Relaxed point defects in AcTh2Ni2N5 (Immm)

Each is one defect in a periodic cell, named by the atoms that it adds and removes. Nearby atoms may have rearranged, and its site needn't be the most stable one. Unless it was free, the lattice is the bulk crystal's, which may come from another functional.

One N vacancy (Ac9N44Ni18Th18), relaxed in PBEsol:
89
Lattice="0 -10.7291 0 5.7674 5.3645 -10.052 23.0694 0 -20.1041" pbc="T T T"
N 26.966 -5.365 -28.148
N 26.915 -1.788 -28.043
N 26.915 1.788 -28.043
N 25.009 -5.365 -26.187
N 24.995 -1.799 -26.192
N 24.995 1.799 -26.192
N 23.069 0 -24.198
N 23.069 -3.566 -24.071
N 23.069 3.566 -24.071
Th 24.992 -5.365 -23.785
Th 24.995 -1.793 -23.796
Th 24.995 1.793 -23.796
Ni 23.069 0 -22.268
N 21.148 -3.576 -22.217
N 21.148 3.576 -22.217
N 21.199 0 -22.112
Ni 23.069 -7.173 -22.023
Ni 23.069 -3.556 -22.023
N 19.273 -7.194 -20.104
Ac 21.155 -5.365 -20.104
N 19.273 -3.535 -20.104
Ac 21.127 -1.79 -20.104
N 19.221 0 -20.104
Ac 21.127 1.79 -20.104
Ni 19.226 -7.16 -18.184
Ni 15.378 -3.569 -18.184
Ni 19.226 -3.569 -18.184
Ni 15.358 0 -18.159
Ni 19.246 0 -18.159
Ni 15.378 3.569 -18.184
N 17.302 -7.171 -18.024
N 17.302 -3.558 -18.024
N 17.302 0 -17.989
Th 17.302 -5.365 -16.459
Th 17.302 -8.938 -16.421
Th 13.458 -5.365 -16.423
Th 13.46 -1.793 -16.412
Th 17.302 -1.791 -16.421
Th 13.46 1.793 -16.412
N 15.377 -7.164 -16.14
N 15.377 -3.565 -16.14
N 15.363 0 -16.135
N 13.474 -5.365 -14.021
N 13.46 -1.799 -14.016
N 13.46 1.799 -14.016
Th 15.376 -7.157 -13.744
Th 11.535 -3.573 -13.735
Th 15.376 -3.572 -13.744
Th 11.535 0 -13.697
Th 15.379 0 -13.733
Th 11.535 3.573 -13.735
N 11.535 -5.365 -12.167
N 11.535 -1.807 -12.132
N 11.535 1.807 -12.132
Ni 13.459 -8.934 -11.972
Ni 9.591 -5.365 -11.997
Ni 13.478 -5.365 -11.997
Ni 9.611 -1.795 -11.972
Ni 13.459 -1.795 -11.972
Ni 9.611 1.795 -11.972
Ac 7.71 -7.154 -10.052
Ac 11.535 -7.135 -10.052
N 9.616 -5.365 -10.052
Ac 7.71 -3.575 -10.052
Ac 11.535 -3.594 -10.052
N 9.564 -1.829 -10.052
Ac 7.682 0 -10.052
Ac 11.535 0 -10.052
N 9.564 1.829 -10.052
Ni 5.767 -1.809 -8.133
Ni 5.767 1.809 -8.133
N 7.638 -5.365 -8.044
N 7.689 -8.941 -7.939
Ni 5.767 -5.365 -7.888
N 7.689 -1.788 -7.939
Th 3.842 -7.157 -6.36
Th 3.842 -3.572 -6.36
Th 3.844 0 -6.371
N 5.767 -8.93 -6.085
N 5.767 -1.799 -6.085
N 5.767 -5.365 -5.959
N 3.842 -7.164 -3.964
N 3.842 -3.565 -3.964
N 3.828 0 -3.969
N 1.921 -7.153 -2.113
N 1.921 -3.576 -2.113
N 1.871 0 -2.008
N 0 -7.187 0
N 0 -3.542 0
